Relaxed structures from a DFT study of one Al atom on free-standing pristine monolayer 1T-PtS2

They can include metastable forms and reference structures, such as a clean host or a free molecule. Learned potentials proposed many of the starting structures, and made any amorphous part.

A slab (1 Al, 16 Pt and 32 S atoms, net moment 1 μB), relaxed in r2SCAN+rVV10:
49
Lattice="14.0943 0 0 -7.0471 12.206 0 0 0 16" pbc="T T F"
S 0.857 2.534 6.026
S 11.472 2.533 6.026
S 4.475 2.586 5.965
S 7.854 2.586 5.965
S 6.164 5.512 5.965
S -0.883 5.597 6.018
S 2.64 5.596 6.014
S 9.689 5.596 6.014
S -2.643 8.646 6.018
S 0.877 8.646 6.018
S 4.401 8.671 6.027
S 7.928 8.671 6.027
S -4.426 11.685 6.027
S -0.883 11.697 6.013
S 2.661 11.685 6.027
S 6.164 11.699 6.041
Pt 2.663 1.54 7.231
Pt 9.665 1.54 7.231
Pt 6.164 7.604 7.231
Pt -0.883 1.536 7.295
Pt 6.164 1.53 7.258
Pt 0.881 4.578 7.264
Pt 4.406 4.577 7.258
Pt 7.923 4.577 7.258
Pt 11.448 4.578 7.264
Pt -0.883 7.63 7.267
Pt 2.642 7.629 7.264
Pt 9.687 7.629 7.264
Pt -6.16 10.677 7.295
Pt -2.644 10.683 7.264
Pt 0.879 10.683 7.264
Pt 4.395 10.677 7.295
S 4.404 0.523 8.494
S 7.925 0.523 8.494
S -0.883 3.578 8.529
S 2.653 3.556 8.494
S 6.164 3.561 8.51
S 9.676 3.556 8.494
S -2.649 6.61 8.511
S 0.883 6.61 8.511
S 4.413 6.605 8.494
S 7.916 6.605 8.494
S -4.391 9.656 8.529
S -0.883 9.669 8.511
S 2.626 9.656 8.529
S 0.833 0.483 8.605
S 11.496 0.483 8.605
S 6.164 9.717 8.605
Al 6.165 11.698 10.035

A slab (1 Al, 16 Pt and 32 S atoms, net moment 1 μB), relaxed in r2SCAN+rVV10:
49
Lattice="14.0943 0 0 -7.0471 12.206 0 0 0 16" pbc="T T F"
S 7.927 2.542 5.94
S 11.409 2.569 5.948
S 9.692 5.54 5.943
S 0.882 2.534 5.999
S 4.394 2.543 5.979
S -0.882 5.598 5.992
S 2.636 5.601 5.993
S 6.151 5.584 5.967
S 0.881 8.641 5.995
S -2.652 8.659 6.005
S 4.415 8.658 6.008
S 7.922 8.658 5.981
S -4.408 11.696 6
S -0.894 11.685 5.987
S 2.632 11.688 5.976
S 6.17 11.688 5.985
Pt 2.653 1.529 7.247
Pt 6.167 1.528 7.216
Pt 9.676 1.525 7.211
Pt 13.193 1.532 7.22
Pt 0.876 4.579 7.24
Pt 4.399 4.574 7.23
Pt 7.92 4.567 7.207
Pt 11.444 4.574 7.227
Pt -0.885 7.629 7.243
Pt 2.644 7.632 7.246
Pt 6.178 7.612 7.237
Pt 9.681 7.609 7.217
Pt 0.873 10.679 7.234
Pt 4.395 10.701 7.247
Pt 7.912 10.671 7.228
Pt -2.639 10.694 7.257
S 4.409 0.52 8.502
S 7.923 0.515 8.468
S 11.434 0.537 8.474
S -0.895 3.562 8.476
S 2.643 3.566 8.488
S 6.169 3.555 8.464
S 9.673 3.552 8.458
S -2.653 6.6 8.475
S 0.879 6.612 8.489
S 4.409 6.6 8.484
S 7.938 6.581 8.466
S -0.878 9.665 8.495
S 2.634 9.674 8.489
S 6.158 9.657 8.545
S 0.901 0.496 8.561
S -4.41 9.691 8.567
Al -6.049 10.764 10.06

A slab (1 Al, 16 Pt and 32 S atoms, net moment 1 μB), relaxed in r2SCAN+rVV10:
49
Lattice="14.0943 0 0 -7.0471 12.206 0 0 0 16" pbc="T T F"
S 4.448 2.545 5.945
S 7.88 2.544 5.945
S 6.164 5.572 5.939
S 0.866 2.52 5.985
S 11.463 2.52 5.984
S -0.883 5.555 6.01
S 2.638 5.585 5.972
S 9.689 5.586 5.971
S -2.638 8.625 5.992
S 0.872 8.625 5.993
S 4.397 8.636 5.982
S 7.931 8.635 5.981
S -4.418 11.677 6.001
S -0.883 11.675 5.99
S 2.653 11.677 6.001
S 6.164 11.679 6
Pt 2.655 1.518 7.218
Pt 6.164 1.511 7.226
Pt 9.674 1.518 7.218
Pt 13.211 1.52 7.229
Pt 0.9 4.551 7.244
Pt 4.408 4.566 7.209
Pt 7.92 4.566 7.208
Pt 11.429 4.552 7.243
Pt -0.883 7.603 7.246
Pt 2.642 7.612 7.231
Pt 6.164 7.604 7.214
Pt 9.687 7.612 7.231
Pt -2.644 10.661 7.24
Pt 0.878 10.661 7.24
Pt 4.409 10.646 7.252
Pt 7.92 10.646 7.251
S 4.409 0.499 8.475
S 7.919 0.499 8.475
S -0.883 3.546 8.548
S 2.674 3.54 8.471
S 9.655 3.541 8.47
S 6.164 3.555 8.458
S -2.658 6.591 8.486
S 0.892 6.591 8.487
S 4.41 6.59 8.465
S 7.919 6.59 8.465
S -4.404 9.636 8.49
S -0.883 9.643 8.488
S 2.638 9.636 8.491
S 6.165 9.629 8.501
S 0.854 0.474 8.566
S 11.474 0.474 8.566
Al 13.213 1.366 10.061

A slab (1 Al, 16 Pt and 32 S atoms, net moment 1 μB), relaxed in r2SCAN+rVV10:
49
Lattice="14.0943 0 0 -7.0471 12.206 0 0 0 16" pbc="T T F"
S 7.926 2.58 5.945
S 0.879 2.582 6
S 4.42 2.594 5.969
S 11.431 2.595 5.969
S -0.882 5.644 5.997
S 2.64 5.644 5.997
S 6.155 5.596 5.954
S 9.697 5.595 5.954
S -2.656 8.704 6.017
S 0.879 8.683 6.004
S 4.414 8.704 6.017
S 7.926 8.702 5.981
S -4.408 11.732 6.002
S -0.894 11.72 5.997
S 2.651 11.72 5.996
S 6.166 11.732 6.002
Pt -0.895 1.576 7.237
Pt 2.653 1.576 7.237
Pt 6.172 1.565 7.221
Pt 9.68 1.565 7.221
Pt -2.646 4.614 7.232
Pt 0.879 4.624 7.244
Pt 4.403 4.614 7.232
Pt 7.926 4.606 7.209
Pt 6.176 7.65 7.228
Pt 9.676 7.65 7.227
Pt -6.169 10.706 7.232
Pt 0.879 10.719 7.244
Pt -0.888 7.673 7.252
Pt 2.645 7.673 7.252
Pt -2.641 10.742 7.269
Pt 4.399 10.742 7.269
S 4.408 0.577 8.5
S 7.926 0.555 8.478
S 11.444 0.577 8.499
S -0.89 3.608 8.487
S 2.647 3.608 8.487
S 6.174 3.594 8.465
S 9.677 3.594 8.465
S -2.656 6.64 8.483
S 4.413 6.64 8.483
S 7.926 6.617 8.465
S 0.879 6.655 8.495
S -0.878 9.71 8.504
S 2.636 9.711 8.504
S 0.879 0.539 8.565
S -4.409 9.714 8.567
S 6.167 9.713 8.566
Al -6.166 10.844 10.055

A slab (1 Al, 16 Pt and 32 S atoms, net moment 1 μB), relaxed in r2SCAN+rVV10:
49
Lattice="14.0943 0 0 -7.0471 12.206 0 0 0 16" pbc="T T F"
Pt -6.006 10.587 6.519
S 7.828 8.326 6.605
S -4.181 11.942 6.605
S 6.075 11.751 6.687
S 7.931 2.542 6.808
S 11.483 2.528 6.821
S -0.887 5.602 6.829
S 9.679 5.604 6.816
S 0.872 8.648 6.83
S -2.681 8.668 6.812
S -0.894 11.702 6.817
S 2.672 11.678 6.821
S 0.89 2.554 6.85
S 4.388 2.574 6.857
S 2.635 5.599 6.87
S 6.131 5.594 6.858
S 4.4 8.632 6.853
Pt -0.868 1.508 8.073
Pt 6.17 1.535 8.067
Pt 9.7 1.52 8.055
Pt 2.658 1.564 8.103
Pt 0.865 4.59 8.101
Pt 4.389 4.586 8.127
Pt 7.922 4.57 8.067
Pt 11.445 4.575 8.062
Pt -0.904 7.642 8.069
Pt 2.624 7.637 8.102
Pt 6.141 7.596 8.105
Pt 9.653 7.627 8.055
Pt -2.66 10.713 8.055
Pt 0.88 10.687 8.062
Pt 4.426 10.678 8.074
Al -6.162 10.677 8.868
S 4.417 0.523 9.326
S 7.935 0.515 9.302
S 11.459 0.505 9.31
S -0.9 3.563 9.332
S 6.175 3.556 9.335
S 9.688 3.551 9.302
S -2.667 6.621 9.308
S 0.848 6.63 9.336
S 7.923 6.593 9.327
S -0.901 9.68 9.308
S 2.631 9.679 9.333
S 2.613 3.584 9.387
S 4.369 6.625 9.388
S 0.893 0.657 9.48
S -4.271 9.586 9.466
S 6.043 9.577 9.481

A slab (1 Al, 16 Pt and 32 S atoms, net moment 1 μB), relaxed in r2SCAN+rVV10:
49
Lattice="14.0943 0 0 -7.0471 12.206 0 0 0 16" pbc="T T F"
S 4.538 2.63 6.33
S -4.294 11.774 6.331
S 7.824 2.649 6.351
S -0.89 5.596 6.45
S 2.633 5.612 6.442
S 6.184 5.642 6.444
S -2.655 8.645 6.431
S -0.848 11.733 6.388
S 0.815 2.519 6.47
S 11.517 2.502 6.523
S 9.691 5.612 6.46
S 0.878 8.643 6.452
S 2.731 11.678 6.518
S 4.382 8.692 6.586
S 7.874 8.714 6.585
S 6.143 11.644 6.665
Pt 2.699 1.564 7.574
Pt -2.62 10.711 7.635
Pt 9.682 1.545 7.655
Pt 6.188 1.555 7.656
Pt -2.644 4.581 7.708
Pt 0.874 4.577 7.69
Pt 4.416 4.597 7.664
Pt 7.926 4.604 7.696
Pt -4.408 7.644 7.718
Pt -0.896 7.634 7.69
Pt 2.609 7.619 7.741
Pt 0.874 10.691 7.683
Pt -0.869 1.54 7.836
Pt 6.135 7.622 7.799
Pt -6.082 10.715 7.769
Pt 4.331 10.639 7.914
S 4.427 0.546 8.861
S 7.929 0.538 8.9
S 2.67 3.546 8.88
S 6.164 3.577 8.925
S 9.666 3.551 8.915
S -2.649 6.619 8.941
S 0.849 6.597 8.949
S -4.335 9.694 8.948
S -0.896 9.687 8.913
S -0.875 3.607 8.987
S 4.358 6.555 8.985
S 7.941 6.609 8.99
S 2.511 9.633 9.034
S 0.983 0.569 9.153
S 11.506 0.496 9.257
S 5.703 9.327 9.533
Al 6.319 11.423 9.67

A slab (1 Al, 16 Pt and 32 S atoms, net moment 1 μB), relaxed in r2SCAN+rVV10:
49
Lattice="14.0943 0 0 -7.0471 12.206 0 0 0 16" pbc="T T F"
S 11.078 2.08 5.73
S 0.95 2.485 7.558
S 4.423 2.522 7.617
S 8.009 2.545 7.623
Pt 11.854 2.564 7.643
S -0.902 5.625 7.6
S 2.638 5.57 7.619
S 6.176 5.589 7.608
S 9.69 5.657 7.634
S 4.417 8.629 7.615
S -2.621 8.673 7.644
S 0.905 8.652 7.629
S 7.945 8.662 7.637
S 6.238 11.562 7.556
S -0.835 11.7 7.617
S 2.706 11.725 7.626
S -4.355 11.673 7.657
Pt 0.864 4.524 8.812
Al -0.638 1.202 8.934
Pt 2.693 1.5 8.889
Pt 6.216 1.535 8.851
Pt 9.762 1.54 8.892
Pt 4.412 4.565 8.856
Pt 7.944 4.59 8.861
Pt -2.686 4.708 8.9
Pt -0.86 7.647 8.883
Pt 2.654 7.608 8.865
Pt 6.179 7.619 8.865
Pt -4.397 7.668 8.891
Pt -6.113 10.651 8.912
Pt -2.586 10.69 8.899
Pt 0.937 10.694 8.863
Pt 4.452 10.661 8.857
S -0.962 3.448 9.902
S 4.482 0.52 10.136
S 7.991 0.527 10.101
S 11.498 0.458 10.144
S 2.633 3.551 10.089
S 6.19 3.561 10.1
S 9.71 3.59 10.111
S 0.88 6.557 10.094
S 4.415 6.593 10.106
S 7.936 6.618 10.124
S 6.19 9.637 10.129
S -0.818 9.683 10.138
S 2.687 9.66 10.108
S -2.633 6.703 10.166
S -4.34 9.677 10.175
S 1.044 0.432 10.27

A slab (16 Pt and 32 S atoms), relaxed in r2SCAN+rVV10:
48
Lattice="14.0943 0 0 -7.0471 12.206 0 0 0 16" pbc="T T F"
Pt 7.926 10.68 6.542
S 7.926 8.447 6.641
S -4.237 11.798 6.642
S 5.994 11.798 6.642
S 0.879 2.527 6.829
S 4.407 2.533 6.836
S 11.444 2.532 6.836
S -0.883 5.596 6.838
S 2.641 5.596 6.84
S 6.177 5.598 6.837
S 9.675 5.597 6.836
S 0.879 8.648 6.839
S -2.659 8.656 6.828
S 4.417 8.656 6.831
S -0.891 11.71 6.836
S 2.649 11.709 6.837
S 7.926 2.544 6.867
Pt -0.86 1.493 8.096
Pt 2.617 1.493 8.096
Pt 6.157 1.523 8.106
Pt 9.695 1.523 8.106
Pt -2.644 4.579 8.087
Pt 0.879 4.568 8.081
Pt 4.402 4.579 8.088
Pt 7.926 4.587 8.106
Pt -0.892 7.635 8.081
Pt 2.649 7.635 8.083
Pt -4.424 7.667 8.095
Pt 6.182 7.667 8.098
Pt -2.686 10.679 8.095
Pt 0.879 10.681 8.087
Pt 4.444 10.679 8.097
S 4.382 0.498 9.347
S 7.926 0.501 9.344
S 11.47 0.499 9.348
S -0.877 3.539 9.326
S 2.634 3.539 9.327
S 6.156 3.566 9.345
S 9.696 3.567 9.344
S -2.661 6.63 9.326
S 0.878 6.613 9.327
S 4.419 6.629 9.328
S 7.927 6.636 9.348
S -0.906 9.671 9.326
S 2.663 9.671 9.327
S 0.878 0.753 9.456
S -4.195 9.542 9.456
S 5.952 9.542 9.458
